Relaxed point defects in BaWO4 (P21/c)

Each is one defect in a periodic cell, named by the atoms that it adds and removes. Nearby atoms may have rearranged, and its site needn't be the most stable one. Unless it was free, the lattice is the bulk crystal's, which may come from another functional.

One O vacancy (Ba16O63W16, charge +2), loosely relaxed in r2SCAN:
95
Lattice="7.5125 -7.1677 -0.0023 7.5125 7.1677 -0.0023 0.9938 0 13.2381" pbc="T T T"
O 6.174 -0.972 0.308
O 13.682 -0.957 0.349
O 8.947 -1.636 0.652
O 4.012 0.984 0.661
O 11.535 0.989 0.702
O 8.936 5.532 0.653
O 7.977 -4.119 0.986
O 7.965 3.047 0.994
W 6.961 -2.447 1.06
W 2.688 -0.355 1.116
W 10.219 -0.368 1.142
W 6.949 4.732 1.09
O 5.494 -3.378 1.536
O 5.491 3.783 1.54
Ba 10.377 -4.001 1.912
Ba 10.346 3.156 1.896
Ba 6.518 -6.062 2.078
Ba 6.481 1.112 2.075
O 3.655 -1.294 2.263
O 11.159 -1.303 2.302
O 1.773 0.645 2.296
O 9.27 0.642 2.286
O 7.305 -1.743 2.702
O 7.297 5.416 2.739
O 11.984 1.598 3.908
O 4.516 1.825 3.945
Ba 5.237 -2.323 4.3
O 8.191 -4.894 4.45
O 10.101 -2.963 4.377
O 8.17 2.274 4.395
O 10.079 4.184 4.353
Ba 5.375 4.591 4.475
Ba 1.443 -0.419 4.709
Ba 8.901 -0.433 4.651
O 6.331 0.173 5.105
O 13.853 0.258 5.349
W 9.134 3.208 5.53
W 9.198 -3.956 5.554
O 11.32 -0.645 5.602
W 12.233 0.956 5.557
W 4.893 1.133 5.576
O 3.848 -0.543 5.656
O 7.812 -2.583 5.938
O 7.817 4.57 5.934
O 10.4 1.908 6.018
O 2.901 1.932 6.053
O 5.507 -4.42 6.213
O 5.689 2.609 6.31
O 10.424 -2.681 7.031
O 10.473 4.523 6.968
W 6.61 -3.471 7.288
O 13.156 -1.937 7.269
O 5.813 -1.843 7.336
O 8.252 -4.468 7.391
O 8.285 2.624 7.352
O 4.7 0.542 7.617
O 12.147 0.542 7.616
W 3.643 -1.107 7.7
W 6.942 3.98 7.748
W 11.185 -1.201 7.771
O 2.164 -0.197 8.088
O 9.676 -0.321 8.2
Ba 14.597 0.399 8.623
Ba 7.08 0.504 8.582
Ba 3.27 2.425 8.811
Ba 10.681 2.506 8.806
O 6.15 -4.045 8.914
O 6.02 2.983 8.923
O 7.898 4.929 8.881
O 4.037 -1.767 9.332
O 11.556 -1.831 9.403
O 8.786 -5.405 10.532
O 8.772 1.77 10.535
O 6.834 -0.701 10.924
O 4.97 1.258 10.932
O 12.469 1.296 10.939
O 14.329 -0.658 10.989
Ba 2.066 -1.113 11.169
Ba 9.619 -1.064 11.232
Ba 5.679 -3.197 11.41
Ba 5.711 3.972 11.384
O 10.612 -3.802 11.75
O 10.583 3.393 11.725
W 5.903 0.318 12.101
W 13.394 0.366 12.131
W 9.141 -4.731 12.179
W 9.125 2.452 12.185
O 8.12 -3.049 12.253
O 8.101 4.12 12.281
O 4.556 -0.999 12.542
O 7.143 -5.53 12.614
O 12.066 -0.981 12.561
O 7.152 1.602 12.595
O 2.386 0.945 12.927
O 9.919 0.976 12.924

One O vacancy (Ba16O63W16), loosely relaxed in r2SCAN:
95
Lattice="7.5125 -7.1677 -0.0023 7.5125 7.1677 -0.0023 0.9938 0 13.2381" pbc="T T T"
O 6.13 -0.953 0.338
O 13.641 -0.95 0.337
O 8.889 -1.63 0.633
O 8.886 5.545 0.635
O 3.979 0.993 0.694
O 11.501 0.983 0.698
O 7.939 -4.12 0.988
O 7.93 3.047 0.979
W 6.899 -2.448 1.068
W 2.647 -0.362 1.113
W 10.168 -0.376 1.109
W 6.894 4.719 1.063
O 5.436 -3.396 1.489
O 5.424 3.775 1.467
Ba 10.327 3.16 1.9
Ba 10.314 -3.992 1.97
Ba 6.445 1.111 2.11
Ba 13.97 1.108 2.113
O 3.604 -1.307 2.258
O 11.112 -1.315 2.268
O 1.724 0.641 2.296
O 9.235 0.635 2.273
O 7.248 -1.786 2.719
O 7.246 5.371 2.718
O 11.991 1.789 3.89
O 4.472 1.86 3.895
O 10.029 4.224 4.325
O 9.848 -2.862 4.388
O 8.146 2.285 4.357
O 8.004 -4.838 4.458
Ba 5.251 -2.503 4.485
Ba 5.262 4.686 4.513
Ba 1.405 -0.419 4.703
Ba 8.925 -0.37 4.692
O 13.806 0.15 5.089
O 6.275 0.193 5.053
W 12.364 1.117 5.538
W 4.826 1.157 5.536
W 9.108 3.22 5.504
W 9.066 -3.98 5.566
O 11.311 -0.555 5.633
O 3.809 -0.533 5.627
O 7.78 4.58 5.923
O 10.372 1.942 5.968
O 2.905 1.945 6.054
O 5.641 -4.575 6.264
O 5.648 2.618 6.273
O 10.433 4.525 6.928
O 10.333 -2.618 6.963
O 5.761 -1.972 7.101
O 13.125 -1.974 7.231
O 8.252 2.612 7.312
O 8.283 -4.653 7.356
O 4.73 0.508 7.591
O 12.204 0.526 7.58
W 6.986 -3.238 7.681
W 3.692 -1.142 7.659
W 11.15 -1.141 7.677
W 6.907 3.959 7.722
O 2.23 -0.233 8.139
O 9.709 -0.164 8.114
Ba 14.591 0.422 8.549
Ba 7.103 0.435 8.558
Ba 10.744 -4.703 8.729
Ba 10.76 2.474 8.704
O 7.949 -2.24 8.77
O 6.03 -4.242 8.859
O 5.987 2.949 8.894
O 7.848 4.911 8.871
O 4.109 -1.829 9.285
O 11.517 -1.803 9.328
O 8.769 -5.385 10.531
O 8.77 1.8 10.517
O 6.785 -0.635 10.962
O 14.302 -0.627 10.97
O 4.9 1.309 10.974
O 12.42 1.319 10.972
Ba 2.066 -1.108 11.118
Ba 9.56 -1.101 11.129
Ba 5.695 -3.163 11.282
Ba 5.684 4.014 11.316
O 10.581 -3.769 11.76
O 10.586 3.408 11.76
W 5.851 0.373 12.129
W 13.367 0.38 12.131
W 9.117 -4.715 12.179
W 9.118 2.459 12.17
O 8.082 4.132 12.25
O 8.079 -3.043 12.255
O 4.518 -0.983 12.545
O 12.028 -0.979 12.542
O 7.125 -5.527 12.611
O 7.127 1.634 12.599
O 2.37 0.956 12.912
O 9.888 0.965 12.899

One O vacancy (Ba16O63W16, charge -1, atomic moments summing to 0.9 μB), loosely relaxed in r2SCAN:
95
Lattice="7.5125 -7.1677 -0.0023 7.5125 7.1677 -0.0023 0.9938 0 13.2381" pbc="T T T"
O 6.124 -0.948 0.33
O 13.635 -0.945 0.337
O 8.88 -1.626 0.633
O 8.878 5.543 0.63
O 3.981 0.992 0.697
O 11.501 0.985 0.702
O 7.939 -4.116 0.992
O 7.931 3.048 0.985
W 6.897 -2.443 1.061
W 2.639 -0.359 1.104
W 10.159 -0.369 1.107
W 6.891 4.721 1.059
O 5.437 -3.399 1.482
O 5.419 3.773 1.454
Ba 10.33 3.168 1.916
Ba 10.296 -3.988 2.016
Ba 6.441 1.11 2.13
Ba 13.975 1.118 2.136
O 3.6 -1.303 2.245
O 11.114 -1.313 2.252
O 1.717 0.635 2.294
O 9.233 0.633 2.283
O 7.231 -1.769 2.711
O 7.233 5.371 2.716
O 11.991 1.8 3.881
O 4.486 1.883 3.882
O 10.032 4.248 4.327
O 8.021 -4.823 4.429
O 9.828 -2.833 4.377
O 8.154 2.304 4.356
Ba 5.27 -2.502 4.506
Ba 12.752 -2.477 4.519
Ba 1.405 -0.367 4.727
Ba 8.905 -0.361 4.721
O 6.25 0.203 5.044
O 13.798 0.145 5.073
W 12.357 1.12 5.533
W 4.788 1.18 5.54
W 9.114 3.24 5.506
W 9.049 -3.939 5.602
O 3.81 -0.547 5.639
O 11.302 -0.549 5.624
O 7.779 4.592 5.925
O 2.929 1.936 6.037
O 10.379 1.957 5.959
O 5.636 -4.575 6.261
O 5.662 2.631 6.279
O 10.325 -2.625 6.949
O 10.435 4.52 6.935
O 5.775 -1.966 7.106
O 13.108 -1.979 7.232
O 8.264 2.611 7.308
O 8.31 -4.673 7.386
O 4.73 0.508 7.604
O 12.21 0.527 7.566
W 7.001 -3.249 7.673
W 11.161 -1.152 7.673
W 3.701 -1.144 7.659
W 6.885 3.934 7.709
O 9.716 -0.15 8.109
O 2.233 -0.242 8.151
Ba 7.113 0.409 8.534
Ba 14.589 0.413 8.542
Ba 10.738 -4.706 8.708
Ba 10.772 2.457 8.688
O 7.956 -2.255 8.797
O 6.037 -4.274 8.858
O 5.98 2.927 8.896
O 7.826 4.891 8.867
O 4.114 -1.834 9.291
O 11.493 -1.826 9.335
O 8.785 -5.398 10.537
O 8.782 1.793 10.52
O 6.789 -0.631 10.956
O 14.309 -0.631 10.971
O 4.903 1.307 10.987
O 12.426 1.308 10.983
Ba 2.073 -1.116 11.103
Ba 9.559 -1.109 11.113
Ba 5.709 -3.172 11.241
Ba 5.682 4.007 11.305
O 10.582 -3.768 11.773
O 10.589 3.407 11.765
W 5.859 0.367 12.135
W 13.377 0.371 12.14
W 9.119 -4.721 12.186
W 9.12 2.455 12.174
O 8.081 4.129 12.244
O 8.078 -3.047 12.25
O 4.518 -0.986 12.537
O 12.027 -0.98 12.539
O 7.135 -5.53 12.614
O 7.137 1.632 12.6
O 2.377 0.947 12.917
O 9.895 0.961 12.904

One O vacancy (Ba16O63W16, charge +1, atomic moments summing to 0.8 μB), loosely relaxed in r2SCAN:
95
Lattice="7.5125 -7.1677 -0.0023 7.5125 7.1677 -0.0023 0.9938 0 13.2381" pbc="T T T"
O 6.111 -0.982 0.325
O 13.661 -0.965 0.303
O 8.88 -1.635 0.615
O 8.878 5.509 0.603
O 3.976 0.952 0.664
O 11.487 0.977 0.703
O 7.946 3.034 0.944
O 7.93 -4.137 0.974
W 6.901 4.698 1.04
W 6.907 -2.457 1.06
W 2.639 -0.398 1.078
W 10.158 -0.385 1.107
O 5.436 -3.401 1.495
O 5.434 3.761 1.458
Ba 10.334 -4.024 1.915
Ba 10.29 3.129 2.029
Ba 6.449 1.098 2.083
Ba 13.962 1.101 2.081
O 1.705 0.63 2.224
O 3.561 -1.338 2.256
O 11.103 -1.324 2.265
O 9.211 0.611 2.267
O 7.274 -1.79 2.707
O 7.265 5.356 2.696
O 12.042 1.817 3.937
O 4.469 1.871 3.868
O 9.999 -2.955 4.346
O 8.236 2.285 4.33
O 8.129 -4.903 4.381
Ba 5.359 -2.527 4.458
Ba 12.787 -2.412 4.46
O 10.127 4.227 4.474
Ba 1.423 -0.449 4.577
Ba 8.939 -0.438 4.696
O 6.316 0.244 5.055
O 13.86 0.204 5.173
W 9.091 -3.962 5.522
W 4.904 1.246 5.517
O 3.845 -0.54 5.554
O 11.343 -0.519 5.638
W 12.391 1.143 5.587
W 9.131 3.183 5.552
O 7.734 -2.602 5.94
O 7.846 4.597 5.943
O 2.865 1.943 5.982
O 10.405 1.936 6.036
O 5.709 2.73 6.159
O 5.628 -4.519 6.335
O 10.392 -2.633 6.939
O 13.158 -1.931 7.224
O 10.45 4.506 7.179
O 8.24 2.597 7.315
O 8.232 -4.554 7.354
O 5.561 -1.895 7.381
W 3.676 -1.036 7.43
O 4.726 0.689 7.471
O 12.228 0.518 7.622
W 11.168 -1.151 7.678
W 6.931 4.001 7.71
W 6.896 -3.195 7.757
O 9.708 -0.196 8.097
O 2.483 -0.263 8.535
Ba 14.639 0.438 8.52
Ba 7.061 0.443 8.556
Ba 10.73 -4.679 8.762
O 7.893 -2.242 8.843
Ba 10.715 2.337 8.773
O 5.977 2.977 8.839
O 7.865 4.937 8.878
O 5.964 -4.162 8.963
O 11.516 -1.818 9.326
O 8.715 -5.361 10.519
O 8.712 1.707 10.511
O 6.722 -0.705 10.94
O 14.265 -0.624 10.936
O 4.919 1.305 10.932
O 12.363 1.295 10.995
Ba 9.53 -1.108 11.121
Ba 9.457 6.065 11.163
Ba 5.661 4.003 11.283
Ba 5.675 -3.253 11.473
O 10.507 3.41 11.581
O 10.577 -3.792 11.737
W 5.835 0.349 12.101
W 13.338 0.356 12.126
W 9.092 2.434 12.132
W 9.107 -4.718 12.165
O 8.039 4.092 12.236
O 8.084 -3.041 12.257
O 4.479 -1.001 12.502
O 12.027 -1.006 12.549
O 7.084 -5.521 12.594
O 7.129 1.584 12.587
O 2.345 0.94 12.88
O 9.914 0.98 12.873

One O vacancy (Ba16O63W16, charge -2), loosely relaxed in r2SCAN:
95
Lattice="7.5125 -7.1677 -0.0023 7.5125 7.1677 -0.0023 0.9938 0 13.2381" pbc="T T T"
O 6.118 -0.95 0.325
O 13.633 -0.945 0.337
O 8.874 -1.635 0.632
O 8.875 5.531 0.629
O 3.99 0.984 0.703
O 11.509 0.978 0.711
O 7.943 -4.12 0.989
O 7.933 3.042 0.985
W 6.899 -2.445 1.058
W 2.64 -0.371 1.095
W 10.158 -0.382 1.1
W 6.893 4.717 1.06
O 5.44 -3.403 1.496
O 5.422 3.769 1.468
Ba 10.325 3.154 1.948
Ba 10.288 -4.004 2.05
Ba 6.445 1.105 2.141
Ba 13.982 1.12 2.146
O 3.613 -1.321 2.225
O 11.124 -1.333 2.234
O 1.722 0.616 2.296
O 9.24 0.616 2.291
O 7.228 -1.758 2.706
O 7.235 5.377 2.716
O 12.014 1.824 3.871
O 4.508 1.891 3.875
O 8.184 2.33 4.349
O 10.043 4.285 4.339
O 8.087 -4.826 4.416
O 9.816 -2.79 4.383
Ba 5.283 -2.484 4.502
Ba 12.762 -2.469 4.516
Ba 1.402 -0.354 4.742
Ba 8.901 -0.324 4.755
O 6.26 0.197 5.05
O 13.801 0.15 5.06
W 12.356 1.132 5.536
W 4.78 1.18 5.542
W 9.132 3.265 5.524
W 9.071 -3.905 5.616
O 11.312 -0.542 5.614
O 3.809 -0.548 5.65
O 10.402 1.961 5.932
O 7.759 4.597 5.919
O 2.94 1.954 6.024
O 5.66 -4.557 6.253
O 5.675 2.643 6.285
O 10.29 -2.618 6.941
O 10.423 4.516 6.94
O 5.754 -1.967 7.134
O 13.071 -1.971 7.247
O 8.289 2.613 7.297
O 8.319 -4.681 7.378
O 4.726 0.512 7.609
O 12.207 0.542 7.557
W 6.983 -3.269 7.657
W 11.176 -1.154 7.669
W 3.713 -1.148 7.663
W 6.843 3.899 7.681
O 9.717 -0.134 8.105
O 2.244 -0.24 8.174
Ba 7.125 0.395 8.509
Ba 14.594 0.376 8.515
Ba 10.727 -4.706 8.718
Ba 10.759 2.453 8.694
O 6.041 -4.309 8.849
O 7.926 -2.283 8.805
O 5.96 2.89 8.89
O 7.788 4.863 8.863
O 4.104 -1.856 9.303
O 11.457 -1.845 9.343
O 8.782 -5.407 10.537
O 8.781 1.778 10.524
O 6.78 -0.619 10.948
O 14.308 -0.617 10.969
O 4.891 1.325 11.008
O 12.419 1.322 11.004
Ba 2.064 -1.124 11.088
Ba 9.551 -1.107 11.102
Ba 5.706 -3.167 11.224
Ba 5.688 4.023 11.269
O 10.578 -3.766 11.76
O 10.583 3.408 11.754
W 5.859 0.375 12.141
W 9.117 -4.723 12.185
W 13.379 0.378 12.151
W 9.116 2.452 12.177
O 8.077 4.128 12.248
O 8.075 -3.046 12.251
O 4.508 -0.983 12.528
O 12.02 -0.977 12.534
O 7.139 -5.523 12.619
O 7.141 1.636 12.601
O 2.38 0.943 12.917
O 9.898 0.957 12.909
